Relaxed structures: F-43m BP(110) on P213 RuSi(100)

3 cells of BP(110) on 2 of RuSi(100), with [001] along [010]; the film is strained by +3.9% and −2.1% in the plane and −0.5% along its normal. The learned potential PET-MAD placed the film on the substrate, for up to three pairs of terminations. DFT then relaxed up to 6 Å on each side of the interface, with the rest of the substrate held and the rest of the film rigid, and the same atoms of each slab alone.

The interface (42 B, 42 P, 40 Ru and 40 Si atoms), relaxed in r2SCAN+rVV10:
164
Lattice="4.7012 0 0 0 9.4023 0 0 0 57.6" pbc="T T F"
Ru 0.489 2.013 6.611
Si 2.884 2.802 6.642
Ru 0.489 6.714 6.611
Si 2.884 7.503 6.642
Si 0.423 4.338 7.338
Si 0.423 9.039 7.338
Ru 2.851 0.481 7.493
Ru 2.851 5.182 7.493
Si 4.277 1.938 8.832
Ru 1.84 2.915 8.826
Si 4.277 6.639 8.832
Ru 1.84 7.616 8.826
Si 1.954 0.434 9.706
Si 1.954 5.135 9.706
Ru 4.151 4.15 9.845
Ru 4.151 8.851 9.845
Ru 0.548 1.786 11.064
Ru 0.548 6.488 11.064
Si 2.766 2.766 11.217
Si 2.766 7.467 11.217
Si 0.413 4.288 12.037
Si 0.413 8.99 12.037
Ru 2.915 0.565 12.189
Ru 2.915 5.266 12.189
Ru 1.786 2.915 13.41
Ru 1.786 7.616 13.41
Si 4.288 1.938 13.562
Si 4.288 6.639 13.562
Si 1.938 0.413 14.387
Si 1.938 5.114 14.387
Ru 4.136 4.136 14.539
Ru 4.136 8.838 14.539
Ru 0.565 1.786 15.76
Ru 0.565 6.487 15.76
Si 2.763 2.763 15.912
Si 2.763 7.465 15.912
Si 0.413 4.288 16.738
Si 0.413 8.99 16.738
Ru 2.915 0.565 16.89
Ru 2.915 5.266 16.89
Ru 1.786 2.915 18.111
Ru 1.786 7.616 18.111
Si 4.288 1.938 18.263
Si 4.288 6.639 18.263
Si 1.938 0.413 19.088
Si 1.938 5.114 19.088
Ru 4.136 4.136 19.24
Ru 4.136 8.838 19.24
Ru 0.565 1.786 20.462
Ru 0.565 6.487 20.462
Si 2.763 2.763 20.614
Si 2.763 7.465 20.614
Si 0.413 4.288 21.439
Si 0.413 8.99 21.439
Ru 2.915 0.565 21.591
Ru 2.915 5.266 21.591
Ru 1.786 2.915 22.812
Ru 1.786 7.616 22.812
Si 4.288 1.938 22.964
Si 4.288 6.639 22.964
Si 1.926 0.398 23.785
Si 1.943 5.134 23.81
Ru 4.151 4.15 23.934
Ru 4.127 8.811 23.929
Ru 0.523 1.766 25.113
Si 2.747 2.757 25.243
Ru 0.577 6.527 25.193
Si 2.757 7.521 25.431
Si 0.481 8.934 26.141
Ru 2.841 0.533 26.183
Si 0.415 4.307 26.151
Ru 2.906 5.29 26.247
Ru 1.819 2.853 27.383
Si 4.359 1.891 27.544
Si 4.295 6.598 27.739
Ru 1.859 7.428 27.761
Ru 4.189 9.036 28.345
Si 1.744 5.046 28.434
Si 1.726 0.529 28.456
Ru 4.124 4.145 28.533
B 2.861 0.907 30.24
P 3.906 2.568 30.323
B 2.808 7.213 30.279
B 2.799 4.146 30.394
P 3.947 5.641 30.405
P 3.951 8.727 30.517
P 1.629 0.941 31.82
B 0.442 2.506 31.837
P 1.562 4.083 31.856
B 0.452 5.658 31.907
P 1.622 7.194 31.852
B 0.5 8.768 31.942
B 2.795 0.945 33.433
P 3.968 2.507 33.44
B 2.782 4.072 33.435
B 2.804 7.21 33.449
P 3.961 5.641 33.468
P 3.98 8.78 33.485
P 1.62 0.945 35.037
B 0.436 2.509 35.039
P 1.617 4.072 35.041
B 0.439 5.64 35.049
P 1.619 7.209 35.041
B 0.443 8.779 35.064
B 2.789 0.942 36.639
P 3.97 2.509 36.639
B 2.789 4.076 36.639
P 3.97 5.644 36.639
B 2.789 7.21 36.639
P 3.97 8.778 36.639
P 1.619 0.942 38.231
B 0.439 2.509 38.231
P 1.619 4.076 38.231
B 0.439 5.643 38.231
P 1.619 7.21 38.231
B 0.439 8.777 38.231
B 2.789 0.942 39.824
P 3.97 2.509 39.823
B 2.789 4.076 39.824
P 3.97 5.644 39.823
B 2.789 7.21 39.824
P 3.97 8.778 39.823
P 1.619 0.942 41.416
B 0.439 2.509 41.416
P 1.619 4.076 41.416
B 0.439 5.643 41.416
P 1.619 7.21 41.416
B 0.439 8.777 41.416
B 2.789 0.942 43.008
P 3.97 2.509 43.008
B 2.789 4.076 43.008
P 3.97 5.644 43.008
B 2.789 7.21 43.008
P 3.97 8.778 43.008
P 1.619 0.942 44.6
B 0.439 2.509 44.601
P 1.619 4.076 44.6
B 0.439 5.643 44.601
P 1.619 7.21 44.6
B 0.439 8.777 44.601
B 2.789 0.942 46.193
P 3.97 2.509 46.193
B 2.789 4.076 46.193
P 3.97 5.644 46.193
B 2.789 7.21 46.193
P 3.97 8.778 46.193
P 1.62 0.943 47.784
B 0.441 2.509 47.779
P 1.62 4.077 47.784
B 0.441 5.644 47.779
P 1.62 7.211 47.784
B 0.441 8.778 47.779
B 2.783 0.94 49.386
P 3.922 2.508 49.378
B 2.783 4.074 49.386
P 3.922 5.642 49.378
B 2.783 7.208 49.386
P 3.922 8.776 49.378
B 0.664 2.51 50.6
B 0.664 5.644 50.6
B 0.664 8.778 50.6
P 1.631 0.942 51.062
P 1.631 4.076 51.062
P 1.631 7.211 51.062

The strained slab of F-43m BP(110) alone (42 B and 42 P atoms), relaxed in r2SCAN+rVV10:
84
Lattice="4.7012 0 0 0 9.4023 0 0 0 34.56" pbc="T T F"
P 3.965 2.516 6.842
P 3.965 5.65 6.841
P 3.965 8.784 6.843
B 3 0.949 7.303
B 3 4.083 7.301
B 3 7.217 7.302
P 1.549 0.948 8.512
B 0.412 2.514 8.517
P 1.548 4.082 8.511
B 0.412 5.649 8.516
P 1.549 7.216 8.512
B 0.413 8.783 8.517
B 2.77 0.948 10.116
P 3.944 2.515 10.106
B 2.769 4.082 10.115
P 3.944 5.649 10.106
B 2.769 7.216 10.116
P 3.944 8.783 10.106
P 1.59 0.947 11.702
B 0.41 2.513 11.704
P 1.59 4.08 11.702
B 0.41 5.648 11.703
P 1.59 7.215 11.702
B 0.41 8.782 11.703
B 2.764 0.946 13.297
P 3.944 2.513 13.297
B 2.764 4.08 13.297
P 3.944 5.647 13.297
B 2.764 7.214 13.297
P 3.944 8.782 13.297
P 1.594 0.946 14.889
B 0.413 2.513 14.889
P 1.594 4.08 14.889
B 0.413 5.647 14.889
P 1.594 7.215 14.889
B 0.413 8.781 14.889
B 2.764 0.946 16.482
P 3.944 2.513 16.482
B 2.764 4.08 16.482
P 3.944 5.647 16.482
B 2.764 7.214 16.482
P 3.944 8.782 16.482
P 1.594 0.946 18.074
B 0.413 2.513 18.074
P 1.594 4.08 18.074
B 0.413 5.647 18.074
P 1.594 7.215 18.074
B 0.413 8.781 18.074
B 2.764 0.946 19.667
P 3.944 2.513 19.666
B 2.764 4.08 19.667
P 3.944 5.647 19.666
B 2.764 7.214 19.667
P 3.944 8.782 19.666
P 1.594 0.946 21.259
B 0.413 2.513 21.259
P 1.594 4.08 21.259
B 0.413 5.647 21.259
P 1.594 7.215 21.259
B 0.413 8.781 21.259
B 2.764 0.946 22.851
P 3.944 2.513 22.851
B 2.764 4.08 22.851
P 3.944 5.647 22.851
B 2.764 7.214 22.851
P 3.944 8.782 22.851
P 1.595 0.947 24.442
B 0.415 2.513 24.437
P 1.595 4.081 24.442
B 0.415 5.647 24.437
P 1.595 7.215 24.442
B 0.415 8.782 24.437
B 2.758 0.944 26.045
P 3.897 2.512 26.036
B 2.758 4.078 26.045
P 3.897 5.646 26.036
B 2.758 7.212 26.045
P 3.897 8.78 26.036
B 0.638 2.514 27.258
B 0.638 5.648 27.258
B 0.638 8.782 27.258
P 1.605 0.946 27.721
P 1.605 4.08 27.721
P 1.605 7.215 27.721
